Relaxed structures: R3m InSe(0001) on Fdd2 Ag2O3(010)

5 cells of InSe(0001) on 4 of Ag2O3(010), with [10-10] along [001]; the film is strained by +4.2% and +4.0% in the plane and −3.0% along its normal. The learned potential PET-MAD placed the film on the substrate, for up to three pairs of terminations. DFT then relaxed up to 6 Å on each side of the interface, with the rest of the substrate held and the rest of the film rigid, and the same atoms of each slab alone.

The interface (56 Ag, 30 In, 84 O and 30 Se atoms), relaxed in r2SCAN+rVV10:
200
Lattice="7.2418 0 0 -3.6209 10.4777 0 0 0 57.6" pbc="T T F"
O 2.613 2.629 6.568
O 6.234 2.629 6.568
O 0.802 7.867 6.568
O 4.423 7.867 6.568
Ag 1.229 3.938 7.038
Ag 4.85 3.938 7.038
Ag -0.582 9.177 7.038
Ag 3.039 9.177 7.038
O 1.602 0.024 7.313
O 5.223 0.024 7.313
O -0.208 5.263 7.313
O 3.413 5.263 7.313
Ag 2.797 1.435 8.13
Ag 6.418 1.435 8.13
Ag 0.986 6.674 8.13
Ag 4.607 6.674 8.13
O 0.573 2.783 8.715
O 4.194 2.783 8.715
O -1.238 8.021 8.715
O 2.383 8.021 8.715
O 3.2 0.175 9.724
O 6.821 0.175 9.724
O 1.389 5.414 9.724
O 5.01 5.414 9.724
Ag 0 3.993 10.21
Ag 3.621 3.993 10.21
Ag -1.811 9.232 10.21
Ag 1.81 9.232 10.21
O 2.358 2.618 10.835
O 5.979 2.618 10.835
O 0.548 7.856 10.835
O 4.168 7.856 10.835
Ag -0.022 1.219 11.419
Ag 3.599 1.219 11.419
Ag -1.832 6.458 11.419
Ag 1.789 6.458 11.419
O -0.414 5.058 11.877
O 3.207 5.058 11.877
O -2.224 10.297 11.877
O 1.397 10.297 11.877
O 0.492 2.439 12.976
O 4.112 2.439 12.976
O -1.319 7.678 12.976
O 2.302 7.678 12.976
Ag -0.901 3.855 13.438
Ag 2.72 3.855 13.438
Ag -2.712 9.094 13.438
Ag 0.909 9.094 13.438
O 3.278 0 14.039
O 6.899 0 14.039
O 1.468 5.239 14.039
O 5.089 5.239 14.039
Ag 0.909 1.383 14.641
Ag 4.53 1.383 14.641
Ag -0.901 6.622 14.641
Ag 2.72 6.622 14.641
O 2.302 2.8 15.102
O 5.923 2.8 15.102
O 0.492 8.039 15.102
O 4.112 8.039 15.102
O 1.397 0.18 16.201
O 5.018 0.18 16.201
O -0.414 5.419 16.201
O 3.207 5.419 16.201
Ag 1.815 4.003 16.663
Ag 5.436 4.003 16.663
Ag 0.004 9.242 16.663
Ag 3.625 9.242 16.663
O 0.562 2.619 17.264
O 4.183 2.619 17.264
O -1.248 7.858 17.264
O 2.373 7.858 17.264
Ag 1.815 1.236 17.866
Ag 5.436 1.236 17.866
Ag 0.004 6.475 17.866
Ag 3.625 6.475 17.866
O 1.397 5.058 18.327
O 5.018 5.058 18.327
O -0.414 10.297 18.327
O 3.207 10.297 18.327
O 2.302 2.439 19.426
O 5.923 2.439 19.426
O 0.492 7.678 19.426
O 4.112 7.678 19.426
Ag 0.909 3.855 19.887
Ag 4.53 3.855 19.887
Ag -0.901 9.094 19.887
Ag 2.72 9.094 19.887
O 1.468 0 20.489
O 5.089 0 20.489
O -0.343 5.239 20.489
O 3.278 5.239 20.489
Ag 2.72 1.383 21.091
Ag 6.341 1.383 21.091
Ag 0.909 6.622 21.091
Ag 4.53 6.622 21.091
O 0.492 2.8 21.552
O 4.112 2.8 21.552
O -1.319 8.039 21.552
O 2.302 8.039 21.552
O 3.207 0.18 22.651
O 6.828 0.18 22.651
O 1.397 5.419 22.651
O 5.018 5.419 22.651
Ag 0.002 4.008 23.106
Ag 3.621 4.009 23.112
Ag -1.805 9.243 23.11
Ag 1.81 9.239 23.12
O 2.404 2.61 23.71
O 6.008 2.62 23.696
O 0.538 7.857 23.691
O 4.181 7.859 23.715
Ag 3.658 1.238 24.315
Ag 0.038 1.264 24.3
Ag -1.815 6.469 24.31
Ag 1.769 6.47 24.309
O -0.42 5.06 24.787
O 3.167 5.075 24.788
O -2.218 10.295 24.777
O 1.378 10.26 24.81
O 0.614 2.506 25.812
O 4.226 2.486 25.822
O 2.203 7.635 25.865
O -1.345 7.652 25.866
Ag -2.792 9.049 26.295
Ag -0.767 3.864 26.385
Ag 2.847 3.885 26.395
Ag 0.854 9.071 26.414
O 3.226 10.467 26.904
O 3.416 0.132 27.013
O 5.034 5.118 26.974
O 1.561 5.126 27.267
Ag 1.178 1.212 27.43
Ag 4.883 1.383 27.494
Ag -1.053 6.582 27.592
Ag 2.703 6.714 27.634
O 4.05 8.104 27.991
O 2.719 2.679 28.097
O -0.946 2.767 28.109
O 0.312 7.994 28.145
Se -1.794 10.102 29.401
Se 2.288 3.412 29.657
Se 5.351 0.553 29.867
Se -0.951 5.584 29.89
In -0.458 2.931 30.144
Se 2.439 6.95 30.13
In -0.031 8.194 30.233
In 3.477 9.248 30.779
In 3.063 1.232 31.01
In 4.018 5.098 31.009
In -0.164 7.521 33.245
In -0.229 3.217 33.264
In 3.443 9.518 33.541
In 3.433 1.136 33.685
In 3.451 5.3 33.696
Se 5.853 1.136 34.674
Se 2.232 3.231 34.674
Se -1.389 5.327 34.674
Se 2.232 7.422 34.674
Se -1.389 9.518 34.674
Se 1.028 1.141 37.704
Se 4.649 3.237 37.704
Se 1.028 5.332 37.704
Se 4.649 7.428 37.704
Se 1.028 9.523 37.704
In 5.854 1.141 38.883
In 2.233 3.237 38.883
In -1.388 5.332 38.883
In 2.233 7.428 38.883
In -1.388 9.524 38.883
In 5.852 1.136 41.678
In 2.231 3.232 41.678
In -1.39 5.327 41.678
In 2.231 7.423 41.678
In -1.39 9.518 41.678
Se 1.025 1.136 42.854
Se 4.646 3.231 42.854
Se 1.025 5.327 42.854
Se 4.646 7.422 42.854
Se 1.025 9.518 42.854
Se 3.442 1.141 45.883
Se -0.179 3.237 45.883
Se 3.442 5.332 45.883
Se -0.179 7.428 45.883
Se 3.442 9.523 45.883
In 1.026 1.141 47.063
In 4.647 3.237 47.063
In 1.026 5.332 47.063
In 4.647 7.428 47.063
In 1.026 9.524 47.063
In 1.023 1.136 49.865
In 4.644 3.232 49.865
In 1.023 5.327 49.865
In 4.644 7.423 49.865
In 1.023 9.518 49.865
Se 3.438 1.136 51.045
Se -0.183 3.231 51.045
Se 3.438 5.327 51.045
Se -0.183 7.422 51.045
Se 3.438 9.518 51.045

The strained slab of R3m InSe(0001) alone (30 In and 30 Se atoms), relaxed in r2SCAN+rVV10:
60
Lattice="7.2418 0 0 -3.6209 10.4777 0 0 0 34.56" pbc="T T F"
Se 5.81 1.19 6.516
Se 2.192 3.285 6.52
Se -1.432 5.381 6.52
Se 2.189 7.476 6.518
Se -1.431 9.57 6.52
In 3.396 1.188 7.699
In -0.225 3.284 7.698
In 3.394 5.38 7.699
In -0.225 7.475 7.7
In 3.394 9.572 7.697
In 3.392 1.19 10.498
In -0.229 3.285 10.498
In 3.392 5.38 10.498
In -0.23 7.476 10.498
In 3.391 9.572 10.497
Se 5.807 1.191 11.672
Se 2.186 3.286 11.672
Se -1.434 5.382 11.672
Se 2.186 7.477 11.672
Se -1.435 9.573 11.672
Se 0.983 1.196 14.702
Se 4.604 3.292 14.702
Se 0.983 5.387 14.702
Se 4.604 7.483 14.702
Se 0.983 9.578 14.702
In 5.808 1.196 15.881
In 2.187 3.292 15.881
In -1.434 5.387 15.881
In 2.187 7.483 15.881
In -1.434 9.578 15.881
In 5.806 1.191 18.676
In 2.185 3.286 18.676
In -1.436 5.382 18.676
In 2.185 7.477 18.676
In -1.436 9.573 18.676
Se 0.979 1.191 19.852
Se 4.6 3.286 19.852
Se 0.979 5.382 19.852
Se 4.6 7.477 19.852
Se 0.979 9.573 19.852
Se 3.397 1.196 22.881
Se -0.224 3.292 22.881
Se 3.397 5.387 22.881
Se -0.224 7.483 22.881
Se 3.397 9.578 22.881
In 0.98 1.196 24.061
In 4.601 3.292 24.061
In 0.98 5.387 24.061
In 4.601 7.483 24.061
In 0.98 9.578 24.061
In 0.977 1.191 26.863
In 4.598 3.286 26.863
In 0.977 5.382 26.863
In 4.598 7.477 26.863
In 0.977 9.573 26.863
Se 3.392 1.19 28.044
Se -0.229 3.286 28.044
Se 3.392 5.381 28.044
Se -0.229 7.477 28.044
Se 3.392 9.572 28.044
